Relaxed structures: Pm-3m Ni3Si(100) on Fm-3m NdTe(100)

8 cells of Ni3Si(100) on 5 of NdTe(100), with [01-1] along [01-3]; the film is strained by +2.5% and +2.5% in the plane and −2.4% along its normal. The learned potential PET-MAD placed the film on the substrate, for up to three pairs of terminations. DFT then relaxed up to 6 Å on each side of the interface, with the rest of the substrate held and the rest of the film rigid, and the same atoms of each slab alone.

The interface (20 Nd, 96 Ni, 32 Si and 20 Te atoms), relaxed in r2SCAN+rVV10:
168
Lattice="4.4823 8.9645 0 -8.9645 4.4823 0 0 0 38.4" pbc="T T F"
Te -8.961 4.481 7.163
Te -4.478 4.481 7.163
Te 0.004 4.481 7.163
Te -4.478 8.964 7.163
Te 0.004 8.964 7.163
Nd -2.237 2.242 7.617
Nd -6.719 6.724 7.617
Nd -2.237 6.724 7.617
Nd 2.246 6.724 7.617
Nd -2.237 11.206 7.617
Nd -4.482 4.479 10.53
Nd 0 4.479 10.53
Nd -4.482 8.961 10.53
Nd 0 8.961 10.53
Nd -4.482 13.443 10.53
Te -2.24 2.238 10.71
Te -6.722 6.72 10.71
Te -2.24 6.72 10.71
Te 2.242 6.72 10.71
Te -2.24 11.202 10.71
Te -4.483 4.446 13.819
Te -0.015 4.44 13.827
Nd 2.229 6.684 13.843
Te -4.486 8.933 13.773
Te -0.003 8.936 13.81
Te 4.468 8.94 13.82
Nd -2.244 11.176 13.828
Nd -6.728 6.693 13.874
Nd -2.251 6.683 13.867
Nd -2.251 2.206 14.027
Te 2.291 6.67 16.943
Te -2.24 11.102 16.913
Te -6.724 6.748 16.997
Te -2.326 6.665 16.984
Nd -4.483 8.914 17.078
Nd -8.897 4.449 17.193
Nd -4.548 4.43 17.187
Nd -0.03 4.484 17.209
Nd -0.022 8.831 17.163
Te -2.273 2.139 17.447
Ni -7.281 5.862 19.343
Ni 1.542 7.035 19.337
Ni -6.245 8.177 19.343
Ni -1.752 11.617 19.344
Ni -0.567 2.562 19.379
Ni -2.836 3.736 19.414
Ni -1.661 5.985 19.353
Ni -3.947 7.05 19.353
Ni -2.824 9.333 19.414
Ni 2.728 9.279 19.38
Ni 0.498 10.448 19.413
Ni -5.107 10.476 19.402
Ni -5.063 4.848 19.636
Ni -0.646 8.216 19.579
Ni -3.997 12.652 19.598
Ni 0.514 4.797 19.659
Si -0.043 0.913 21.029
Si -4.543 3.125 21.046
Si -1.2 4.267 21.05
Si 2.257 5.396 21.019
Si -5.65 6.59 21.019
Si -2.36 7.62 21.031
Ni -4.551 8.741 21
Si 1.073 8.734 21.029
Si -3.395 10.937 21.03
Ni -2.269 2.019 21.079
Ni 1.081 3.024 21.071
Ni -6.782 4.258 21.109
Ni -3.307 5.403 21.075
Ni -0.055 6.532 21.11
Ni 3.2 7.645 21.073
Ni -1.159 9.967 21.073
Ni -2.844 3.702 22.744
Ni -5.069 4.838 22.71
Ni 0.522 4.803 22.702
Ni -3.971 7.073 22.729
Ni -6.214 8.186 22.729
Ni -0.623 8.217 22.725
Ni -2.858 9.313 22.716
Ni -5.098 10.428 22.716
Ni 0.521 10.438 22.747
Ni -3.999 12.658 22.719
Ni -0.608 2.578 22.753
Ni -7.324 5.927 22.771
Ni -1.713 5.956 22.773
Ni 1.616 7.061 22.771
Ni 2.745 9.314 22.758
Ni -1.736 11.563 22.773
Si -0.049 0.905 24.418
Ni -2.291 2.026 24.418
Si -4.532 3.146 24.418
Ni 1.071 3.146 24.418
Ni -6.773 4.267 24.418
Si -1.17 4.267 24.418
Ni -3.411 5.387 24.418
Si 2.192 5.387 24.418
Si -5.652 6.508 24.418
Ni -0.049 6.508 24.418
Si -2.291 7.629 24.418
Ni 3.312 7.629 24.418
Ni -4.532 8.749 24.418
Si 1.071 8.749 24.418
Ni -1.17 9.87 24.418
Si -3.411 10.99 24.418
Ni -0.61 2.586 26.105
Ni -2.851 3.707 26.105
Ni -5.092 4.827 26.105
Ni 0.511 4.827 26.105
Ni -7.333 5.948 26.105
Ni -1.73 5.948 26.105
Ni -3.971 7.068 26.105
Ni 1.631 7.068 26.105
Ni -6.213 8.189 26.105
Ni -0.61 8.189 26.105
Ni -2.851 9.309 26.105
Ni 2.752 9.309 26.105
Ni -5.092 10.43 26.105
Ni 0.511 10.43 26.105
Ni -1.73 11.55 26.105
Ni -3.971 12.671 26.105
Si -0.045 0.905 27.766
Ni -2.291 2.026 27.782
Si -4.528 3.146 27.766
Ni 1.071 3.147 27.782
Ni -6.774 4.267 27.782
Si -1.166 4.266 27.766
Ni -3.412 5.388 27.782
Si 2.196 5.387 27.766
Si -5.648 6.508 27.766
Ni -0.05 6.508 27.782
Si -2.287 7.628 27.766
Ni 3.312 7.629 27.782
Ni -4.532 8.749 27.782
Si 1.075 8.749 27.766
Ni -1.171 9.87 27.782
Si -3.407 10.99 27.766
Ni -0.607 2.586 29.468
Ni -2.846 3.709 29.469
Ni -5.089 4.827 29.468
Ni 0.516 4.83 29.469
Ni -1.728 5.947 29.468
Ni -7.328 5.95 29.469
Ni -3.967 7.071 29.469
Ni 1.634 7.068 29.468
Ni -6.21 8.188 29.468
Ni -0.605 8.191 29.469
Ni -2.848 9.309 29.468
Ni 2.757 9.312 29.469
Ni -5.087 10.432 29.469
Ni 0.514 10.43 29.468
Ni -1.726 11.553 29.469
Ni -3.969 12.671 29.468
Si -0.043 0.905 31.038
Si -4.525 3.146 31.038
Si -1.164 4.267 31.038
Si 2.198 5.387 31.038
Si -5.646 6.508 31.038
Si -2.284 7.628 31.038
Si 1.077 8.749 31.038
Si -3.405 10.99 31.038
Ni -2.286 2.027 31.166
Ni 1.075 3.147 31.166
Ni -6.769 4.268 31.166
Ni -3.407 5.388 31.166
Ni -0.045 6.509 31.166
Ni 3.317 7.629 31.166
Ni -4.527 8.75 31.166
Ni -1.166 9.871 31.166

The strained slab of Pm-3m Ni3Si(100) alone (96 Ni and 32 Si atoms), relaxed in r2SCAN+rVV10:
128
Lattice="4.4823 8.9645 0 -8.9645 4.4823 0 0 0 25.6" pbc="T T F"
Ni -0.617 2.562 6.96
Ni -2.858 3.683 6.96
Ni -5.099 4.803 6.96
Ni 0.504 4.803 6.96
Ni -7.34 5.924 6.96
Ni -1.738 5.923 6.96
Ni -3.979 7.045 6.96
Ni 1.624 7.044 6.959
Ni -6.22 8.165 6.96
Ni -0.616 8.165 6.96
Ni -2.858 9.285 6.96
Ni 2.745 9.286 6.96
Ni -5.098 10.406 6.96
Ni 0.503 10.406 6.96
Ni -1.737 11.527 6.96
Ni -3.979 12.647 6.96
Si -0.056 0.881 8.491
Si -4.539 3.122 8.491
Si -1.177 4.243 8.491
Si 2.185 5.364 8.491
Si -5.66 6.484 8.49
Si -2.297 7.604 8.49
Si 1.064 8.725 8.49
Si -3.418 10.967 8.491
Ni -2.299 2.002 8.559
Ni 1.064 3.122 8.559
Ni -6.781 4.243 8.559
Ni -3.418 5.364 8.559
Ni -0.057 6.484 8.559
Ni 3.304 7.604 8.559
Ni -4.54 8.725 8.559
Ni -1.178 9.846 8.559
Ni -0.618 2.562 10.213
Ni -2.859 3.683 10.213
Ni -5.1 4.803 10.213
Ni 0.503 4.803 10.213
Ni -7.341 5.923 10.213
Ni -1.738 5.924 10.213
Ni -3.979 7.044 10.214
Ni 1.623 7.044 10.213
Ni -6.221 8.165 10.213
Ni -0.618 8.165 10.213
Ni -2.859 9.285 10.213
Ni 2.744 9.285 10.213
Ni -5.1 10.406 10.214
Ni 0.503 10.406 10.213
Ni -1.738 11.527 10.214
Ni -3.979 12.647 10.213
Si -0.057 0.881 11.888
Ni -2.298 2.002 11.888
Si -4.54 3.122 11.888
Ni 1.063 3.122 11.888
Ni -6.781 4.243 11.888
Si -1.178 4.243 11.888
Ni -3.419 5.363 11.888
Si 2.184 5.363 11.888
Si -5.66 6.484 11.888
Ni -0.057 6.484 11.888
Si -2.298 7.604 11.888
Ni 3.304 7.604 11.888
Ni -4.54 8.725 11.888
Si 1.063 8.725 11.888
Ni -1.178 9.845 11.888
Si -3.419 10.966 11.888
Ni -0.618 2.562 13.574
Ni -2.859 3.682 13.574
Ni -5.1 4.803 13.574
Ni 0.503 4.803 13.574
Ni -7.341 5.923 13.574
Ni -1.738 5.923 13.574
Ni -3.979 7.044 13.574
Ni 1.624 7.044 13.574
Ni -6.22 8.165 13.574
Ni -0.618 8.165 13.574
Ni -2.859 9.285 13.574
Ni 2.744 9.285 13.574
Ni -5.1 10.406 13.574
Ni 0.503 10.406 13.574
Ni -1.738 11.526 13.574
Ni -3.979 12.647 13.574
Si -0.053 0.881 15.235
Si -4.535 3.122 15.235
Si -1.174 4.242 15.235
Si 2.188 5.363 15.235
Si -5.656 6.483 15.235
Si -2.294 7.604 15.235
Si 1.067 8.725 15.235
Si -3.415 10.966 15.235
Ni -2.299 2.002 15.251
Ni 1.063 3.122 15.251
Ni -6.781 4.243 15.251
Ni -3.42 5.364 15.251
Ni -0.058 6.484 15.251
Ni 3.304 7.605 15.251
Ni -4.54 8.725 15.251
Ni -1.178 9.846 15.251
Ni -0.615 2.561 16.937
Ni -2.854 3.685 16.938
Ni -5.097 4.802 16.937
Ni 0.508 4.805 16.938
Ni -7.336 5.926 16.938
Ni -1.735 5.923 16.937
Ni -3.974 7.046 16.938
Ni 1.626 7.044 16.937
Ni -6.218 8.164 16.937
Ni -0.613 8.167 16.938
Ni -2.856 9.285 16.937
Ni 2.749 9.287 16.938
Ni -5.095 10.408 16.938
Ni 0.506 10.405 16.937
Ni -1.733 11.529 16.938
Ni -3.976 12.646 16.937
Si -0.051 0.881 18.507
Si -4.533 3.122 18.507
Si -1.172 4.242 18.507
Si 2.19 5.363 18.507
Si -5.654 6.484 18.507
Si -2.292 7.604 18.507
Si 1.07 8.725 18.507
Si -3.413 10.966 18.507
Ni -2.294 2.002 18.635
Ni 1.068 3.123 18.635
Ni -6.776 4.244 18.635
Ni -3.415 5.364 18.635
Ni -0.053 6.485 18.635
Ni 3.309 7.605 18.635
Ni -4.535 8.726 18.635
Ni -1.173 9.846 18.635

The interface (20 Nd, 96 Ni, 32 Si and 20 Te atoms), relaxed in r2SCAN+rVV10:
168
Lattice="4.4823 8.9645 0 -8.9645 4.4823 0 0 0 38.4" pbc="T T F"
Te -8.961 4.481 6.846
Te -4.478 4.481 6.846
Te 0.004 4.481 6.846
Te -4.478 8.964 6.846
Te 0.004 8.964 6.846
Nd -2.237 2.242 7.3
Nd -6.719 6.724 7.3
Nd -2.237 6.724 7.3
Nd 2.246 6.724 7.3
Nd -2.237 11.206 7.3
Nd -4.482 4.479 10.213
Nd 0 4.479 10.213
Nd -4.482 8.961 10.213
Nd 0 8.961 10.213
Nd -4.482 13.443 10.213
Te -2.24 2.238 10.394
Te -6.722 6.72 10.394
Te -2.24 6.72 10.394
Te 2.242 6.72 10.394
Te -2.24 11.202 10.394
Nd -2.232 2.229 13.432
Te 0.01 4.467 13.528
Nd -2.233 6.713 13.47
Nd 2.249 6.71 13.47
Te 0.007 8.955 13.526
Te -4.48 4.478 13.566
Nd -6.728 6.708 13.597
Te -4.474 8.952 13.592
Nd -2.217 11.195 13.598
Te -4.467 13.426 13.566
Te -2.229 2.218 16.45
Te 2.188 6.601 16.53
Te -2.149 6.803 16.533
Te -6.798 6.64 16.85
Te -2.122 11.244 16.848
Nd -4.291 4.523 17.21
Nd 4.325 8.891 17.234
Nd -4.459 8.945 17.314
Nd -0.15 4.437 17.48
Nd 0.182 8.955 17.483
Ni -7.236 5.866 19.527
Ni -1.575 11.947 19.529
Ni -2.771 3.972 19.749
Si -0.665 2.649 19.845
Ni -3.912 7.203 19.767
Ni 2.845 9.385 19.756
Ni -4.966 10.636 19.772
Ni 0.562 5.397 19.858
Si -1.691 6.014 19.938
Si 1.792 7.337 19.936
Ni -0.457 7.958 19.86
Si -6.041 8.471 19.91
Si -2.826 9.36 19.904
Si 0.756 10.693 19.871
Si -4.974 5.042 20.004
Si -3.883 12.787 19.999
Ni 1.142 3.34 21.188
Ni -1.049 10.005 21.201
Ni 0.061 1.1 21.447
Ni -2.19 2.195 21.515
Ni -4.441 3.286 21.466
Ni -6.672 4.431 21.504
Ni -1.064 4.418 21.516
Ni 2.317 5.593 21.521
Ni -5.612 6.712 21.459
Ni -2.22 7.756 21.514
Ni -4.432 8.918 21.55
Ni 1.162 8.927 21.531
Ni -3.251 11.12 21.452
Ni -3.339 5.552 21.565
Ni 3.439 7.802 21.564
Ni 0.048 6.673 21.814
Ni -7.262 6.165 23.146
Ni -1.608 11.666 23.149
Si -0.492 2.751 23.216
Ni -2.764 3.854 23.191
Ni 0.664 4.858 23.175
Si -5.009 4.995 23.224
Ni -3.908 7.234 23.199
Si -6.134 8.354 23.21
Ni -0.569 8.486 23.179
Si -2.731 9.478 23.211
Ni 2.871 9.5 23.189
Ni -4.955 10.601 23.198
Si 0.592 10.598 23.218
Si -3.855 12.838 23.22
Si -1.663 6.095 23.26
Si 1.763 7.253 23.261
Ni 0.05 1.072 24.879
Ni -2.191 2.193 24.879
Ni -4.432 3.313 24.879
Ni 1.17 3.313 24.879
Ni -6.674 4.434 24.879
Ni -1.071 4.434 24.879
Ni -3.312 5.555 24.879
Ni 2.291 5.555 24.879
Ni -5.553 6.675 24.879
Ni 0.05 6.675 24.879
Ni -2.191 7.796 24.879
Ni 3.412 7.796 24.879
Ni -4.432 8.916 24.879
Ni 1.17 8.916 24.879
Ni -1.071 10.037 24.879
Ni -3.312 11.157 24.879
Si -0.51 2.753 26.566
Ni -2.752 3.874 26.566
Si -4.993 4.994 26.566
Ni 0.61 4.994 26.566
Ni -7.234 6.115 26.566
Si -1.631 6.115 26.566
Ni -3.872 7.235 26.566
Si 1.731 7.235 26.566
Si -6.113 8.356 26.566
Ni -0.51 8.356 26.566
Si -2.752 9.477 26.566
Ni 2.851 9.477 26.566
Ni -4.993 10.597 26.566
Si 0.61 10.597 26.566
Ni -1.631 11.718 26.566
Si -3.872 12.838 26.566
Ni 0.049 1.072 28.235
Ni -2.193 2.193 28.235
Ni -4.433 3.313 28.235
Ni 1.168 3.314 28.235
Ni -6.676 4.434 28.235
Ni -1.071 4.434 28.235
Ni -3.314 5.555 28.235
Ni 2.29 5.554 28.235
Ni -5.554 6.675 28.235
Ni 0.048 6.675 28.235
Ni -2.192 7.795 28.235
Ni 3.41 7.796 28.235
Ni -4.434 8.916 28.235
Ni 1.17 8.916 28.235
Ni -1.073 10.037 28.235
Ni -3.312 11.157 28.235
Ni -2.752 3.875 29.898
Ni 0.61 4.995 29.898
Ni -7.234 6.116 29.898
Ni -3.872 7.236 29.898
Ni -0.51 8.357 29.898
Ni 2.851 9.477 29.898
Ni -4.993 10.598 29.898
Ni -1.631 11.719 29.898
Si -0.509 2.754 29.953
Si -4.991 4.995 29.953
Si -1.63 6.115 29.953
Si 1.732 7.236 29.953
Si -6.112 8.357 29.953
Si -2.75 9.477 29.953
Si 0.611 10.598 29.953
Si -3.871 12.839 29.953
Ni 0.051 1.071 31.486
Ni -2.191 2.194 31.486
Ni -4.431 3.312 31.486
Ni 1.171 3.314 31.486
Ni -6.673 4.435 31.486
Ni -1.069 4.433 31.486
Ni -3.312 5.556 31.486
Ni 2.292 5.553 31.486
Ni -5.552 6.674 31.486
Ni 0.05 6.676 31.486
Ni -2.19 7.794 31.486
Ni 3.412 7.797 31.486
Ni -4.432 8.917 31.486
Ni 1.172 8.915 31.486
Ni -1.07 10.038 31.486
Ni -3.31 11.156 31.486

The strained slab of Pm-3m Ni3Si(100) alone (96 Ni and 32 Si atoms), relaxed in r2SCAN+rVV10:
128
Lattice="4.4823 8.9645 0 -8.9645 4.4823 0 0 0 25.6" pbc="T T F"
Ni -2.739 3.864 6.923
Ni 0.623 4.984 6.923
Ni -7.221 6.105 6.923
Ni -3.859 7.225 6.923
Ni -0.498 8.346 6.923
Ni 2.864 9.466 6.923
Ni -4.98 10.587 6.923
Ni -1.618 11.707 6.923
Si -0.498 2.743 7.11
Si -4.98 4.984 7.11
Si -1.618 6.105 7.11
Si 1.743 7.225 7.11
Si -6.1 8.346 7.11
Si -2.739 9.466 7.11
Si 0.623 10.587 7.11
Si -3.859 12.828 7.11
Ni 0.063 1.062 8.647
Ni -2.179 2.183 8.647
Ni -4.42 3.303 8.647
Ni 1.183 3.303 8.647
Ni -6.661 4.424 8.647
Ni -1.058 4.424 8.647
Ni -3.299 5.544 8.647
Ni 2.304 5.544 8.647
Ni -5.54 6.665 8.647
Ni 0.062 6.665 8.647
Ni -2.179 7.785 8.647
Ni 3.424 7.785 8.647
Ni -4.42 8.906 8.647
Ni 1.183 8.906 8.647
Ni -1.058 10.027 8.647
Ni -3.299 11.147 8.647
Ni -2.739 3.864 10.325
Ni 0.623 4.984 10.325
Ni -7.221 6.105 10.325
Ni -3.859 7.225 10.325
Ni -0.498 8.346 10.325
Ni 2.864 9.466 10.325
Ni -4.98 10.587 10.325
Ni -1.618 11.707 10.325
Si -0.497 2.743 10.388
Si -4.98 4.984 10.388
Si -1.618 6.105 10.388
Si 1.744 7.225 10.388
Si -6.1 8.346 10.388
Si -2.739 9.466 10.388
Si 0.623 10.587 10.388
Si -3.859 12.828 10.388
Ni 0.062 1.062 12.027
Ni -2.179 2.183 12.027
Ni -4.42 3.303 12.027
Ni 1.183 3.303 12.027
Ni -6.661 4.424 12.027
Ni -1.058 4.424 12.027
Ni -3.299 5.544 12.027
Ni 2.304 5.544 12.027
Ni -5.54 6.665 12.027
Ni 0.062 6.665 12.027
Ni -2.179 7.785 12.027
Ni 3.424 7.785 12.027
Ni -4.42 8.906 12.027
Ni 1.183 8.906 12.027
Ni -1.058 10.027 12.027
Ni -3.299 11.147 12.027
Si -0.498 2.743 13.713
Ni -2.739 3.864 13.713
Si -4.98 4.984 13.713
Ni 0.623 4.984 13.713
Ni -7.221 6.105 13.713
Si -1.618 6.105 13.713
Ni -3.86 7.225 13.713
Si 1.743 7.225 13.713
Si -6.101 8.346 13.713
Ni -0.498 8.346 13.713
Si -2.739 9.466 13.713
Ni 2.864 9.466 13.713
Ni -4.98 10.587 13.713
Si 0.623 10.587 13.713
Ni -1.618 11.707 13.713
Si -3.86 12.828 13.713
Ni 0.062 1.062 15.382
Ni -2.181 2.183 15.382
Ni -4.42 3.303 15.382
Ni 1.181 3.303 15.382
Ni -6.663 4.424 15.382
Ni -1.059 4.423 15.382
Ni -3.301 5.545 15.382
Ni 2.303 5.544 15.382
Ni -5.541 6.665 15.382
Ni 0.061 6.665 15.382
Ni -2.179 7.785 15.382
Ni 3.422 7.786 15.382
Ni -4.422 8.906 15.382
Ni 1.183 8.906 15.382
Ni -1.06 10.027 15.382
Ni -3.3 11.147 15.382
Ni -2.739 3.865 17.045
Ni 0.623 4.985 17.045
Ni -7.221 6.106 17.045
Ni -3.859 7.226 17.045
Ni -0.498 8.347 17.045
Ni 2.864 9.467 17.045
Ni -4.98 10.588 17.045
Ni -1.618 11.708 17.045
Si -0.496 2.744 17.1
Si -4.979 4.985 17.1
Si -1.617 6.105 17.1
Si 1.745 7.226 17.1
Si -6.099 8.346 17.1
Si -2.738 9.467 17.1
Si 0.624 10.588 17.1
Si -3.858 12.829 17.1
Ni 0.064 1.061 18.633
Ni -2.178 2.184 18.633
Ni -4.418 3.302 18.633
Ni 1.183 3.304 18.633
Ni -6.661 4.425 18.633
Ni -1.057 4.422 18.633
Ni -3.299 5.545 18.633
Ni 2.305 5.543 18.633
Ni -5.539 6.663 18.633
Ni 0.063 6.666 18.633
Ni -2.177 7.784 18.633
Ni 3.425 7.786 18.633
Ni -4.419 8.907 18.633
Ni 1.185 8.905 18.633
Ni -1.058 10.027 18.633
Ni -3.298 11.146 18.633
